Relaxed structures from a DFT study of these cases:
- an O dangling bond (backed by two Al) with added H near the interface of amorphous Al2O3 on monolayer WSe2
- an O dangling bond (backed by two Al) near the interface of amorphous Al2O3 on monolayer WSe2

They can include metastable forms and reference structures, such as a clean host or a free molecule. Learned potentials proposed many of the starting structures, and made any amorphous part.

A periodic cell (Al64H9O100Se32W16, net moment 1 μB), relaxed in r2SCAN+rVV10:
221
Lattice="13.1978 0 0 0 11.4296 0 0 0 19.3007" pbc="T T T"
Se 4.126 6.445 1.542
Se 0.853 6.486 1.53
Se 7.435 6.454 1.533
Se 2.457 9.334 1.548
Se 5.771 9.33 1.527
Se 10.729 0.745 1.58
Se 0.821 0.757 1.603
Se 4.12 0.767 1.551
Se 7.429 0.759 1.566
Se 2.453 3.612 1.574
Se 5.768 3.601 1.566
Se 9.056 3.607 1.61
Se 10.732 6.471 1.641
Se 9.081 9.333 1.559
Se 12.373 9.342 1.585
Se 12.325 3.678 1.695
W 4.112 2.664 3.234
W 2.468 5.527 3.231
W 5.791 5.519 3.219
W 0.833 8.349 3.233
W 4.122 8.363 3.185
W 7.413 8.355 3.196
W 10.718 8.391 3.249
W 2.491 11.24 3.229
W 5.765 11.231 3.212
W 9.079 11.234 3.243
W 10.66 2.604 3.285
W 0.83 2.667 3.268
W 7.406 2.654 3.253
W 9.03 5.509 3.259
W 12.464 5.625 3.288
W 12.368 11.238 3.268
Se 5.751 9.312 4.846
Se 7.401 0.736 4.904
Se 0.844 0.759 4.906
Se 4.135 0.758 4.899
Se 2.478 3.624 4.917
Se 5.754 3.619 4.907
Se 9.036 3.613 4.939
Se 12.351 3.643 4.914
Se 4.138 6.472 4.872
Se 7.405 6.488 4.906
Se 10.707 6.483 4.917
Se 2.5 9.315 4.869
Se 9.038 9.306 4.879
Se 12.383 9.325 4.913
Se 10.7 0.727 4.959
Se 0.896 6.5 4.964
H 1.408 7.447 7.036
H 1.804 11.034 7.036
H 9.55 6.213 7.353
H 7.477 8.712 7.565
O 12.404 0.62 7.678
O 9.709 10.345 7.749
O 6.965 9.508 7.786
O 1.544 10.538 7.822
O 1.422 2.304 7.928
O 9.461 5.447 7.928
Al 10.661 0.481 7.977
O 1.329 7.62 7.995
O 6.871 6.146 8.127
O 4.238 7.556 8.125
O 9.142 1.196 8.294
O 12.148 8.996 8.322
O 4.295 1.969 8.438
Al 12.99 2.212 8.44
O 11.63 3.224 8.356
O 7.062 3.43 8.363
O 12.051 6.002 8.367
Al 8.061 10.99 8.379
O 6.691 0.64 8.454
Al 5.352 8.976 8.491
Al 13.047 10.575 8.547
O 4.386 4.778 8.551
O 4.283 10.359 8.648
Al 5.369 3.341 8.719
Al 12.865 7.411 8.718
Al 10.91 4.747 8.819
Al 7.946 4.989 8.808
Al 5.375 6.341 8.882
Al 5.092 0.474 9.045
Al 2.74 7.362 9.036
Al 10.584 9.499 9.006
Al 2.62 2.049 9.088
Al 8.208 2.342 9.167
Al 2.482 10.317 9.376
O 9.293 3.739 9.559
O 11.374 11.059 9.621
O 5.984 8.054 9.817
O 2.319 5.896 9.897
O 9.789 8.284 9.894
O 2.721 0.516 10.04
O 0.737 10.118 10.016
O 8.322 10.53 10.116
O 13.159 1.785 10.234
Al 3.612 4.652 10.219
O 2.889 8.701 10.218
O 2.469 3.229 10.439
O 0.076 7.469 10.483
O 5.264 3.431 10.559
O 7.589 5.083 10.676
O 10.628 5.558 10.666
O 4.929 5.976 10.659
O 5.124 0.642 10.794
O 7.766 1.824 10.797
Al 11.96 0.706 11.075
Al 0.991 6.031 11.121
Al 8.483 8.994 11.096
Al 9.216 4.496 11.236
O 0.041 4.509 11.262
Al 10.676 7.314 11.288
Al 13.168 9.258 11.382
Al 8.552 0.268 11.487
Al 0.904 2.862 11.473
Al 5.709 7.658 11.483
Al 6.03 4.779 11.608
Al 3.52 0.619 11.688
O 10.257 0.948 11.656
Al 6.105 1.844 11.662
O 11.454 8.899 11.782
O 9.044 7.503 11.961
Al 2.958 8.678 12.012
O 6.85 8.945 12.028
O 10.429 3.512 12.152
Al 11.699 4.79 12.16
O 12.67 10.895 12.21
O 3.583 10.366 12.422
O 1.967 6.272 12.511
O 9.045 10.113 12.472
O 1.892 1.023 12.57
O 4.353 7.814 12.642
O 1.282 8.897 12.564
O 7.1 0.488 12.689
O 12.573 1.892 12.673
H 8.354 2.358 12.671
O 6.586 3.363 12.704
O 6.405 6.379 12.671
O 11.606 6.522 12.689
O 4.327 1.913 12.821
O 1.779 3.495 13.047
O 4.457 4.809 13.041
Al 10.749 1.955 13.149
O 8.736 5.181 13.149
Al 8.064 6.803 13.146
Al 10.762 10.011 13.101
Al 0.345 0.521 13.46
O 8.673 2.317 13.6
Al 7.257 9.664 13.612
Al 2.595 5.151 13.71
O 12.195 4.328 13.817
Al 4.952 6.502 13.822
Al 2.738 1.993 13.907
Al 5.195 3.271 13.944
O 10.78 0.111 14.044
Al 8.015 3.978 14.158
Al 3.893 10.388 14.157
Al 7.576 1 14.341
Al 0.462 3.571 14.339
Al 11.702 7.123 14.32
Al 1.125 8.984 14.303
O 7.829 8.047 14.371
O 10.859 8.738 14.44
O 5.523 9.969 14.654
O 0.458 10.579 14.703
O 3.502 6.243 14.837
O 7.907 10.773 14.813
O 3.32 0.483 14.888
O 0.956 1.912 14.862
O 10.876 2.38 14.919
O 6.46 4.394 14.922
O 2.822 9.122 14.876
O 6.145 1.863 14.966
O 3.648 3.228 14.966
O 1.377 4.916 15.045
O 0.109 7.689 14.966
Al 11.172 4.099 15.285
O 10.945 5.945 15.456
O 5.754 7.022 15.496
Al 10.623 0.727 15.707
O 9.159 4.145 15.709
O 8.705 1.284 16.028
Al 7.466 7.676 16.099
O 12.702 3.649 16.233
Al 10.487 9.049 16.19
Al 4.295 6.481 16.363
Al 5.69 10.155 16.441
O 12.236 0.627 16.492
Al 0.157 10.651 16.535
Al 6.493 4.752 16.638
O 9.351 7.775 16.597
O 9.876 10.627 16.628
Al 8.148 10.883 16.555
Al 3.171 0.536 16.659
Al 5.995 1.789 16.73
Al 0.35 1.955 16.691
Al 3.52 3.49 16.718
Al 0.793 4.836 16.701
Al 9.534 5.993 16.653
Al 2.954 8.995 16.701
Al 0.117 7.865 16.802
Al 8.798 2.819 16.895
O 7.683 6.02 16.858
O 12.087 9.148 16.91
O 7.12 9.243 16.868
O 4.715 4.835 17.031
O 1.272 9.224 17.015
O 4.012 10.408 17
O 6.538 0.174 17.094
O 1.479 0.515 17.081
O 4.26 1.9 17.184
O 7.049 3.143 17.293
O 1.863 3.5 17.264
O 0.387 6.317 17.443
O 3.663 7.64 17.403
O 10.133 2.594 17.967
O 10.223 5.194 18.03
H 11.802 2.135 18.323
H 10.339 3.51 18.273
O 12.792 2.131 18.409
H 10.543 5.709 18.781
H 13.015 2.843 19.036

A periodic cell (Al64H9O100Se32W16, charge -1), relaxed in r2SCAN+rVV10:
221
Lattice="13.1978 0 0 0 11.4296 0 0 0 19.3007" pbc="T T T"
Se 4.058 0.998 1.541
Se 7.369 1.007 1.543
Se 2.405 3.842 1.549
Se 4.064 6.685 1.515
Se 7.374 6.694 1.531
Se 2.405 9.569 1.523
Se 5.712 9.571 1.508
Se 9.02 9.573 1.537
Se 0.778 0.983 1.586
Se 10.664 1 1.583
Se 5.713 3.841 1.552
Se 9.003 3.866 1.589
Se 12.298 3.881 1.61
Se 0.751 6.708 1.56
Se 10.66 6.731 1.586
Se 12.306 9.581 1.553
W 2.429 0.032 3.219
W 5.712 0.042 3.196
W 9.001 0.041 3.22
W 12.315 0.042 3.239
W 0.772 2.904 3.242
W 4.057 2.898 3.22
W 7.358 2.898 3.234
W 2.424 5.748 3.205
W 5.714 5.755 3.204
W 9.008 5.769 3.24
W 0.766 8.624 3.208
W 4.064 8.598 3.168
W 7.353 8.61 3.181
W 10.662 8.629 3.231
W 10.649 2.906 3.251
W 12.302 5.775 3.254
Se 5.694 9.555 4.838
Se 0.78 0.991 4.886
Se 4.074 0.988 4.884
Se 7.348 0.985 4.889
Se 10.644 0.987 4.899
Se 2.421 3.857 4.901
Se 5.703 3.858 4.889
Se 8.995 3.857 4.914
Se 12.312 3.857 4.918
Se 0.783 6.715 4.87
Se 4.068 6.709 4.858
Se 7.345 6.728 4.878
Se 10.652 6.734 4.914
Se 2.442 9.541 4.857
Se 8.979 9.555 4.862
Se 12.321 9.571 4.895
H 1.412 7.535 7.017
H 1.695 11.363 7.156
H 9.518 6.228 7.404
O 12.328 0.61 7.668
H 7.484 8.561 7.724
O 1.501 10.615 7.739
O 6.991 9.396 7.788
O 9.697 10.321 7.785
O 1.391 2.22 7.867
O 9.437 5.421 7.917
O 1.336 7.641 7.98
Al 10.628 0.451 8.124
O 6.858 6.104 8.086
O 4.238 7.533 8.084
O 9.098 1.163 8.335
O 11.629 3.242 8.347
O 12.031 6.013 8.258
O 12.125 8.979 8.277
O 6.631 0.492 8.379
O 4.276 1.944 8.384
Al 12.965 2.193 8.45
O 7.024 3.368 8.363
Al 8.039 10.915 8.438
O 4.351 4.784 8.464
Al 5.346 8.949 8.483
Al 13.024 10.565 8.53
O 4.256 10.317 8.568
Al 5.319 3.335 8.697
Al 12.858 7.398 8.697
Al 10.913 4.77 8.816
Al 7.914 4.939 8.799
Al 5.362 6.315 8.855
Al 5.047 0.439 9.017
Al 2.594 2.017 9.049
Al 2.748 7.32 9.02
Al 10.586 9.463 9.028
Al 8.182 2.318 9.219
Al 2.472 10.27 9.29
O 9.246 3.723 9.558
O 11.373 11.022 9.653
O 2.281 5.855 9.847
O 5.978 8.026 9.803
O 2.743 0.462 9.948
O 9.831 8.245 9.935
O 0.767 9.966 9.901
O 13.158 1.721 10.192
Al 3.577 4.611 10.165
O 2.927 8.667 10.172
O 8.361 10.469 10.171
O 2.433 3.189 10.382
O 5.124 3.488 10.485
O 0.036 7.382 10.457
O 7.526 5.059 10.646
O 10.631 5.552 10.598
O 4.88 5.983 10.617
O 5.118 0.592 10.77
O 7.711 1.678 10.771
Al 0.973 5.939 11.104
Al 11.996 0.705 11.158
O 0.055 4.401 11.249
Al 9.181 4.537 11.224
Al 8.526 8.941 11.165
Al 10.741 7.261 11.301
Al 0.024 9.234 11.358
Al 0.952 2.672 11.527
Al 5.71 7.612 11.471
Al 8.587 0.226 11.559
Al 3.493 0.602 11.637
Al 5.928 4.733 11.568
O 10.262 0.885 11.737
Al 6.17 1.617 11.778
O 11.524 8.848 11.828
O 10.413 3.533 12.044
O 9.103 7.439 12.002
Al 2.982 8.658 11.959
O 6.88 8.873 12.037
O 12.908 10.88 12.041
Al 11.741 4.696 12.142
O 1.91 1.134 12.391
O 3.528 10.345 12.383
O 1.955 6.152 12.49
O 1.308 8.764 12.522
O 12.5 1.834 12.634
O 6.512 3.283 12.609
O 4.34 7.765 12.615
O 9.089 10.033 12.556
O 7.15 0.327 12.747
O 6.388 6.327 12.65
O 11.668 6.418 12.665
O 4.385 1.804 12.829
O 4.45 4.742 13.017
Al 10.497 2.094 13.103
O 1.756 3.444 13.088
O 8.691 5.136 13.114
Al 8.045 6.782 13.165
Al 10.755 9.763 13.189
Al 13.141 0.342 13.609
Al 7.158 9.668 13.643
O 8.703 2.38 13.668
Al 2.567 5.061 13.716
Al 7.804 3.819 13.813
O 12.133 4.216 13.831
Al 4.935 6.433 13.808
Al 2.668 1.901 13.864
Al 5.161 3.151 13.929
Al 3.823 10.314 14.123
O 11.449 11.123 14.088
H 9.409 0.345 14.213
Al 0.418 3.475 14.345
Al 11.776 6.922 14.334
Al 1.165 8.841 14.264
Al 7.848 0.956 14.367
O 7.809 8.023 14.392
O 10.842 8.465 14.444
O 5.431 9.808 14.542
O 0.59 10.43 14.739
O 3.254 0.412 14.835
O 0.848 1.779 14.831
O 3.496 6.143 14.839
O 2.842 8.984 14.848
O 6.246 1.775 14.95
O 10.943 2.184 14.874
O 3.615 3.134 14.943
O 6.46 4.305 14.855
O 1.322 4.844 15.046
O 0.17 7.556 14.963
O 7.57 10.722 15.018
Al 11.147 3.946 15.34
Al 10.588 0.486 15.511
O 11.06 5.836 15.533
O 5.775 6.903 15.48
O 9.404 4.078 15.989
Al 7.495 7.578 16.129
Al 10.505 8.835 16.171
O 8.79 1.152 16.334
O 12.721 3.512 16.258
Al 5.79 10.139 16.287
Al 4.325 6.376 16.356
O 12.178 0.429 16.508
O 9.854 10.407 16.457
Al 0.165 10.492 16.523
Al 3.171 0.46 16.613
Al 0.205 1.754 16.634
Al 6.548 4.64 16.571
O 9.35 7.619 16.62
Al 6.063 1.693 16.705
Al 3.566 3.416 16.703
Al 0.814 4.735 16.716
Al 9.606 5.837 16.718
Al 3.001 8.904 16.665
Al 8.162 10.821 16.665
Al 0.16 7.737 16.792
O 7.717 5.895 16.885
O 12.106 8.989 16.902
O 7.08 9.116 16.931
O 4.052 10.335 16.888
Al 8.882 2.738 17.036
O 4.777 4.737 17.003
O 1.467 0.443 17.075
O 4.289 1.811 17.134
O 1.312 9.099 17.052
O 6.526 0.093 17.22
O 7.088 3.069 17.299
O 1.976 3.571 17.354
O 3.648 7.522 17.391
O 0.303 6.187 17.49
O 10.146 2.717 18.249
O 10.428 5.366 18.215
H 11.709 2.224 18.33
H 11.341 5.681 18.253
O 12.712 2.061 18.392
H 10.348 3.675 18.416
H 13.074 2.814 18.88

A periodic cell (Al64H9O100Se32W16, charge -1), relaxed in r2SCAN+rVV10:
221
Lattice="13.1978 0 0 0 11.4296 0 0 0 19.3007" pbc="T T T"
Se 3.855 6.625 1.54
Se 5.508 9.515 1.534
Se 0.575 0.924 1.61
Se 3.855 0.94 1.566
Se 7.169 0.95 1.571
Se 10.465 0.952 1.604
Se 2.199 3.785 1.579
Se 5.511 3.783 1.577
Se 8.805 3.807 1.611
Se 12.093 3.827 1.644
Se 0.541 6.646 1.584
Se 7.168 6.637 1.558
Se 10.454 6.674 1.615
Se 2.2 9.507 1.552
Se 8.818 9.519 1.562
Se 12.101 9.522 1.577
W 3.854 2.84 3.247
W 2.211 5.693 3.234
W 5.507 5.698 3.229
W 3.862 8.537 3.194
W 0.556 8.556 3.233
W 7.15 8.554 3.206
W 2.227 11.403 3.243
W 5.51 11.415 3.223
W 8.803 11.416 3.247
W 0.568 2.846 3.271
W 7.157 2.843 3.259
W 10.449 2.852 3.281
W 8.802 5.711 3.267
W 12.1 5.72 3.284
W 10.457 8.574 3.257
W 12.117 11.414 3.263
Se 0.584 0.931 4.91
Se 3.871 0.931 4.909
Se 7.147 0.93 4.913
Se 10.453 0.931 4.927
Se 2.217 3.803 4.928
Se 5.501 3.801 4.914
Se 8.792 3.802 4.942
Se 12.111 3.803 4.949
Se 3.86 6.649 4.885
Se 0.571 6.655 4.911
Se 7.139 6.672 4.902
Se 10.446 6.68 4.939
Se 2.235 9.475 4.875
Se 5.492 9.497 4.865
Se 8.775 9.5 4.884
Se 12.118 9.513 4.919
H 1.535 8.021 7.12
H 1.761 11.24 7.163
H 9.613 6.202 7.473
O 12.394 0.581 7.662
H 7.456 8.441 7.677
O 7.009 9.304 7.74
O 9.791 10.26 7.687
O 1.54 10.554 7.807
O 1.448 2.221 7.902
Al 10.681 0.403 8.049
O 9.507 5.386 7.969
O 1.404 7.64 7.998
O 6.899 6.075 8.127
O 4.248 7.517 8.098
O 9.135 1.089 8.293
O 7.101 3.332 8.348
O 12.094 5.964 8.293
O 12.212 8.957 8.287
Al 8.105 10.809 8.348
O 6.672 0.355 8.384
O 4.332 1.927 8.387
O 11.672 3.182 8.351
Al 13.018 2.151 8.46
O 4.406 4.745 8.517
Al 5.352 8.948 8.471
O 4.26 10.319 8.607
Al 13.052 10.553 8.582
Al 5.392 3.315 8.668
Al 12.921 7.363 8.678
Al 7.98 4.919 8.831
Al 10.985 4.709 8.853
Al 5.396 6.316 8.876
Al 5.095 0.417 9.026
Al 10.627 9.421 9.001
Al 2.651 2.018 9.079
Al 2.781 7.336 9.081
Al 8.278 2.283 9.187
Al 2.5 10.294 9.37
O 9.31 3.663 9.593
O 11.419 10.986 9.619
O 5.948 8.028 9.803
O 9.999 8.076 9.842
O 2.342 5.843 9.876
O 2.72 0.49 10.024
O 0.784 10.053 10.009
O 8.585 10.301 10.025
O 0.001 1.67 10.209
Al 3.631 4.61 10.208
O 2.955 8.698 10.23
O 2.515 3.172 10.438
O 0.16 7.352 10.43
O 5.31 3.416 10.499
O 10.765 5.395 10.644
O 4.943 5.935 10.632
O 7.726 1.625 10.713
O 7.629 5.066 10.652
O 5.082 0.701 10.756
Al 11.985 0.684 11.142
Al 1.025 5.906 11.142
Al 8.778 8.754 11.072
O 0.1 4.357 11.243
Al 9.252 4.456 11.288
Al 10.925 7.136 11.273
Al 8.66 0.128 11.351
Al 0.098 9.146 11.361
Al 6.112 1.958 11.488
Al 5.844 7.644 11.487
O 10.261 0.87 11.602
Al 0.932 2.7 11.553
Al 6.048 4.81 11.59
Al 3.494 0.686 11.697
O 11.647 8.719 11.746
O 9.291 7.231 11.939
O 7.201 8.657 11.968
Al 3.091 8.753 12.019
O 10.418 3.414 12.178
Al 11.775 4.59 12.174
O 12.667 10.776 12.234
O 9.413 9.817 12.417
O 1.78 1.034 12.532
O 2.007 6.156 12.517
O 3.608 10.441 12.456
O 7.419 11.152 12.491
O 12.514 1.803 12.609
O 6.572 3.408 12.604
O 4.465 7.841 12.612
O 1.396 8.842 12.556
O 6.459 6.319 12.658
O 11.848 6.352 12.655
O 4.078 2.037 12.805
H 6.029 1.23 12.887
O 4.478 4.801 13.04
O 1.74 3.464 13.119
O 8.735 5.035 13.145
Al 8.153 6.727 13.112
Al 11.062 9.905 13.074
Al 10.507 1.845 13.202
Al 7.828 9.66 13.433
Al 0.249 0.496 13.507
O 8.596 2.054 13.692
O 12.203 4.2 13.849
Al 2.652 5.102 13.764
Al 5.012 6.489 13.804
Al 7.245 0.835 13.89
Al 2.655 2 13.936
Al 5.151 3.198 13.915
Al 7.899 3.674 13.862
O 10.897 0.02 14.03
Al 3.904 10.47 14.209
Al 11.901 6.98 14.291
O 8.036 8.016 14.329
Al 1.207 8.951 14.297
Al 0.48 3.573 14.434
O 11.1 8.608 14.387
O 0.477 10.518 14.718
O 5.451 10.079 14.79
O 7.916 10.864 14.802
O 3.238 0.529 14.924
O 0.867 1.854 14.874
O 6.552 4.277 14.871
O 3.574 6.249 14.851
O 2.868 9.148 14.891
O 6.091 1.807 14.964
O 10.909 2.274 14.957
O 3.616 3.272 14.989
O 0.285 7.608 14.982
O 1.394 4.938 15.088
Al 11.182 4.009 15.323
O 5.888 6.983 15.412
O 11.123 5.899 15.469
Al 10.611 0.596 15.716
O 9.439 4.147 15.99
Al 7.596 7.661 16.058
Al 10.605 8.899 16.099
O 12.796 3.598 16.275
Al 4.454 6.487 16.341
O 9.034 1.164 16.547
O 9.449 7.686 16.543
Al 5.747 10.172 16.496
O 9.926 10.419 16.461
Al 8.236 10.913 16.528
O 12.212 0.486 16.55
Al 6.657 4.69 16.559
Al 0.191 10.557 16.556
Al 3.194 0.578 16.705
Al 0.208 1.825 16.669
Al 6.096 1.765 16.716
Al 3.648 3.543 16.749
Al 9.673 5.917 16.674
Al 3.052 9.019 16.704
Al 0.886 4.827 16.762
Al 0.22 7.809 16.799
O 7.788 5.986 16.866
O 12.174 9.06 16.907
O 7.182 9.211 16.85
O 4.889 4.849 17.008
O 1.472 0.531 17.117
Al 8.985 2.797 17.079
O 1.36 9.179 17.066
O 4.03 10.461 17.099
O 6.617 0.165 17.154
O 4.335 1.923 17.201
O 7.174 3.104 17.295
O 2.075 3.726 17.432
O 3.823 7.67 17.371
O 0.347 6.273 17.524
O 10.528 5.501 18.169
H 11.443 5.815 18.189
O 10.248 2.911 18.302
O 12.729 2.173 18.411
H 11.719 2.41 18.369
H 10.436 3.883 18.418
H 13.16 2.886 18.902

A periodic cell (Al64H9O100Se32W16, net moment 1 μB), relaxed in r2SCAN+rVV10:
221
Lattice="13.1978 0 0 0 11.4296 0 0 0 19.3007" pbc="T T T"
Se 3.852 0.903 1.537
Se 7.164 0.915 1.542
Se 3.852 6.591 1.515
Se 7.164 6.604 1.526
Se 2.198 9.472 1.535
Se 5.502 9.479 1.506
Se 8.813 9.478 1.53
Se 12.103 9.483 1.54
Se 0.57 0.888 1.581
Se 10.462 0.918 1.565
Se 5.502 3.75 1.55
Se 2.195 3.751 1.557
Se 8.801 3.767 1.572
Se 12.092 3.79 1.613
Se 0.538 6.607 1.55
Se 10.449 6.629 1.573
W 0.562 2.804 3.246
W 3.849 2.797 3.223
W 7.152 2.812 3.23
W 10.447 2.819 3.248
W 2.205 5.665 3.211
W 5.508 5.666 3.205
W 8.797 5.664 3.233
W 0.546 8.511 3.208
W 3.864 8.497 3.174
W 7.142 8.521 3.18
W 10.464 8.54 3.222
W 2.224 11.377 3.222
W 5.508 11.379 3.198
W 8.802 11.375 3.213
W 12.107 11.373 3.23
W 12.096 5.685 3.254
Se 2.229 9.442 4.849
Se 5.493 9.464 4.848
Se 0.57 0.891 4.89
Se 3.87 0.894 4.893
Se 7.149 0.896 4.884
Se 10.449 0.894 4.892
Se 2.212 3.765 4.904
Se 5.497 3.766 4.889
Se 8.789 3.764 4.916
Se 12.104 3.768 4.924
Se 0.563 6.615 4.894
Se 3.859 6.612 4.869
Se 7.142 6.635 4.878
Se 10.441 6.642 4.904
Se 8.779 9.463 4.859
Se 12.112 9.476 4.897
H 1.476 8.192 7.232
H 1.708 11.186 7.232
H 9.587 6.226 7.497
O 12.346 0.517 7.68
H 7.465 8.387 7.779
O 6.997 9.243 7.77
O 9.749 10.173 7.775
O 1.49 10.448 7.821
O 1.431 2.081 7.867
O 9.494 5.361 7.904
O 1.383 7.6 7.991
Al 10.64 0.309 8.088
O 6.895 6.059 8.058
O 4.275 7.439 8.119
O 9.109 1.051 8.166
O 7.085 3.304 8.239
O 6.632 0.343 8.255
O 11.732 3.218 8.302
O 12.056 5.981 8.313
O 4.308 1.85 8.351
Al 12.999 2.103 8.439
O 12.16 8.916 8.385
Al 8.054 10.781 8.351
O 4.429 4.68 8.481
Al 5.36 8.857 8.518
O 4.244 10.216 8.599
Al 13.012 10.515 8.64
Al 5.39 3.227 8.654
Al 7.957 4.881 8.746
Al 12.917 7.341 8.742
Al 10.962 4.699 8.823
Al 5.426 6.233 8.902
Al 5.079 0.333 8.963
Al 2.785 7.253 9.045
Al 2.64 1.935 9.052
Al 8.248 2.239 9.06
Al 10.579 9.363 9.116
Al 2.472 10.192 9.395
O 9.35 3.577 9.477
O 11.361 10.975 9.67
O 2.349 5.76 9.831
O 6.007 7.921 9.83
O 9.723 8.111 9.9
O 2.72 0.406 9.993
O 0.75 10.021 10.059
O 8.402 10.42 10.083
O 13.168 1.657 10.201
Al 3.666 4.521 10.169
O 2.923 8.587 10.227
O 2.483 3.114 10.386
O 5.257 3.308 10.462
O 0.182 7.342 10.477
O 7.71 1.657 10.604
O 7.597 4.921 10.55
O 10.636 5.42 10.626
O 4.964 5.825 10.648
O 5.117 0.516 10.705
Al 1.072 5.897 11.114
Al 11.953 0.688 11.165
Al 9.219 4.261 11.167
Al 8.535 8.91 11.161
O 0.106 4.389 11.262
Al 10.647 7.159 11.303
Al 8.586 0.234 11.423
Al 13.192 9.116 11.391
Al 6.098 1.751 11.534
Al 0.943 2.699 11.502
Al 5.842 7.624 11.531
Al 3.521 0.514 11.644
O 10.237 0.951 11.642
Al 6.093 4.651 11.59
O 11.461 8.771 11.649
O 9.061 7.376 12.049
Al 3.005 8.533 12.029
O 6.903 8.976 12.009
O 10.474 3.465 12.202
Al 11.771 4.667 12.174
O 12.604 10.761 12.26
O 9.141 10.087 12.44
O 3.577 10.275 12.399
O 1.851 0.975 12.507
O 2.103 6.192 12.464
O 7.112 0.37 12.581
O 12.572 1.798 12.615
O 6.52 3.155 12.586
H 8.486 4.659 12.648
O 4.453 7.738 12.636
O 1.317 8.799 12.562
O 6.563 6.333 12.669
O 11.666 6.404 12.655
O 4.3 1.764 12.754
O 1.857 3.424 13.044
O 4.581 4.756 13.048
Al 10.871 9.97 13.054
Al 10.599 1.908 13.254
Al 8.12 6.944 13.405
Al 0.32 0.472 13.482
Al 7.282 9.881 13.58
Al 2.73 5.085 13.708
Al 2.806 1.933 13.845
O 12.29 4.236 13.834
Al 5.085 6.432 13.807
O 8.789 2.357 13.852
Al 5.331 3.224 13.947
O 10.826 0.066 14.043
Al 7.535 1.178 14.104
Al 3.935 10.381 14.125
Al 8.38 4.114 14.241
Al 11.85 7.002 14.29
O 11.038 8.643 14.34
Al 1.204 8.943 14.296
Al 0.571 3.533 14.359
O 7.803 8.352 14.389
O 8.806 5.87 14.557
O 5.576 10.062 14.62
O 0.513 10.52 14.714
O 0.945 1.832 14.84
O 3.624 6.197 14.831
O 7.935 11.05 14.805
O 3.306 0.449 14.863
O 3.717 3.192 14.92
O 6.665 4.267 14.876
O 0.259 7.604 14.945
O 2.904 9.084 14.852
O 6.118 1.805 14.954
O 11.098 2.276 15.008
O 1.486 4.888 15.027
Al 11.342 4.017 15.379
O 5.903 6.958 15.429
O 11.27 5.882 15.538
Al 10.668 0.616 15.746
O 9.469 4.032 15.908
Al 7.589 7.681 16.082
Al 10.592 8.918 16.076
O 12.904 3.595 16.28
Al 4.462 6.448 16.337
Al 9.572 5.929 16.396
Al 5.795 10.202 16.403
O 9.42 7.72 16.474
O 9.95 10.443 16.482
Al 0.22 10.535 16.542
Al 8.267 10.933 16.538
Al 3.23 0.536 16.633
O 12.263 0.468 16.575
O 9.073 1.186 16.563
Al 0.272 1.809 16.627
Al 6.667 4.714 16.582
Al 6.11 1.781 16.718
Al 3.677 3.498 16.68
Al 0.981 4.828 16.711
Al 3.068 8.963 16.667
Al 0.218 7.778 16.761
O 12.179 9.038 16.873
O 7.191 9.258 16.857
O 4.895 4.803 16.98
O 7.738 6.011 16.992
O 1.376 9.151 17.02
O 4.087 10.406 16.973
O 6.628 0.185 17.131
O 1.527 0.501 17.088
Al 9.011 2.801 17.129
O 4.351 1.882 17.164
O 7.195 3.104 17.307
O 2.134 3.703 17.4
O 3.812 7.618 17.368
O 0.474 6.268 17.498
O 10.366 5.51 18.005
H 11.27 5.846 18.03
O 10.298 2.974 18.306
H 10.43 3.979 18.346
O 12.812 2.192 18.397
H 11.816 2.454 18.354
H 0.072 2.941 18.801
